Relaxed structures from a DFT study of the reaction CH3CH2OH* → CH3CHOH* + H* on Ir(111) precovered with 11.6 F per nm²

They can include metastable forms and reference structures, such as a clean host or a free molecule. Learned potentials proposed many of the starting structures, and made any amorphous part.

A slab (F12Ir96), relaxed in rev-vdW-DF2 with the first 64 atoms held:
108
Lattice="10.9144 0 0 -5.4572 9.4522 0 0 0 30" pbc="T T F"
Ir 1.364 0.788 6
Ir 4.093 0.788 6
Ir 6.822 0.788 6
Ir 9.55 0.788 6
Ir 0 3.151 6
Ir 2.729 3.151 6
Ir 5.457 3.151 6
Ir 8.186 3.151 6
Ir -1.364 5.514 6
Ir 1.364 5.514 6
Ir 4.093 5.514 6
Ir 6.822 5.514 6
Ir -2.729 7.877 6
Ir 0 7.877 6
Ir 2.729 7.877 6
Ir 5.457 7.877 6
Ir 0 0 8.228
Ir 2.729 0 8.228
Ir 5.457 0 8.228
Ir 8.186 0 8.228
Ir -1.364 2.363 8.228
Ir 1.364 2.363 8.228
Ir 4.093 2.363 8.228
Ir 6.822 2.363 8.228
Ir -2.729 4.726 8.228
Ir 0 4.726 8.228
Ir 2.729 4.726 8.228
Ir 5.457 4.726 8.228
Ir -4.093 7.089 8.228
Ir -1.364 7.089 8.228
Ir 1.364 7.089 8.228
Ir 4.093 7.089 8.228
Ir 0 1.575 10.456
Ir 2.729 1.575 10.456
Ir 5.457 1.575 10.456
Ir 8.186 1.575 10.456
Ir -1.364 3.938 10.456
Ir 1.364 3.938 10.456
Ir 4.093 3.938 10.456
Ir 6.822 3.938 10.456
Ir -2.729 6.301 10.456
Ir 0 6.301 10.456
Ir 2.729 6.301 10.456
Ir 5.457 6.301 10.456
Ir -4.093 8.665 10.456
Ir -1.364 8.665 10.456
Ir 1.364 8.665 10.456
Ir 4.093 8.665 10.456
Ir 1.364 0.788 12.684
Ir 4.093 0.788 12.684
Ir 6.822 0.788 12.684
Ir 9.55 0.788 12.684
Ir 0 3.151 12.684
Ir 2.729 3.151 12.684
Ir 5.457 3.151 12.684
Ir 8.186 3.151 12.684
Ir -1.364 5.514 12.684
Ir 1.364 5.514 12.684
Ir 4.093 5.514 12.684
Ir 6.822 5.514 12.684
Ir -2.729 7.877 12.684
Ir 0 7.877 12.684
Ir 2.729 7.877 12.684
Ir 5.457 7.877 12.684
Ir 1.371 2.333 14.919
Ir 9.55 2.334 14.919
Ir 0.001 4.721 14.853
Ir 2.755 4.715 14.883
Ir 8.167 4.732 14.918
Ir -1.381 7.102 14.917
Ir 1.375 7.112 14.883
Ir 4.12 7.099 14.928
Ir 5.458 0.003 14.952
Ir 4.1 2.356 14.952
Ir 6.825 2.359 14.954
Ir 5.46 4.723 14.952
Ir -4.089 7.088 14.961
Ir -5.45 9.447 14.962
Ir -2.725 9.449 14.961
Ir 2.733 9.45 14.952
Ir -1.311 3.959 17.038
Ir 1.336 3.978 17.042
Ir 0.034 6.251 17.038
Ir 2.69 6.273 17.04
Ir 0.007 1.612 17.103
Ir 2.718 1.596 17.101
Ir 5.461 1.573 17.1
Ir 8.205 1.585 17.099
Ir 6.848 3.941 17.097
Ir 4.052 3.958 17.095
Ir -2.678 6.273 17.099
Ir 5.441 6.292 17.106
Ir -1.344 8.633 17.1
Ir 1.37 8.614 17.098
Ir 4.088 8.642 17.108
Ir -4.085 8.657 17.113
F 2.712 1.61 18.997
F 5.463 1.572 18.99
F 8.218 1.6 18.995
F 0.008 1.674 19.009
F 6.864 3.939 18.994
F 3.987 3.998 19.003
F -2.629 6.239 19.006
F 5.429 6.289 19.002
F 1.372 8.542 19.005
F -1.332 8.618 18.996
F 4.08 8.624 19.004
F -4.08 8.656 19.001
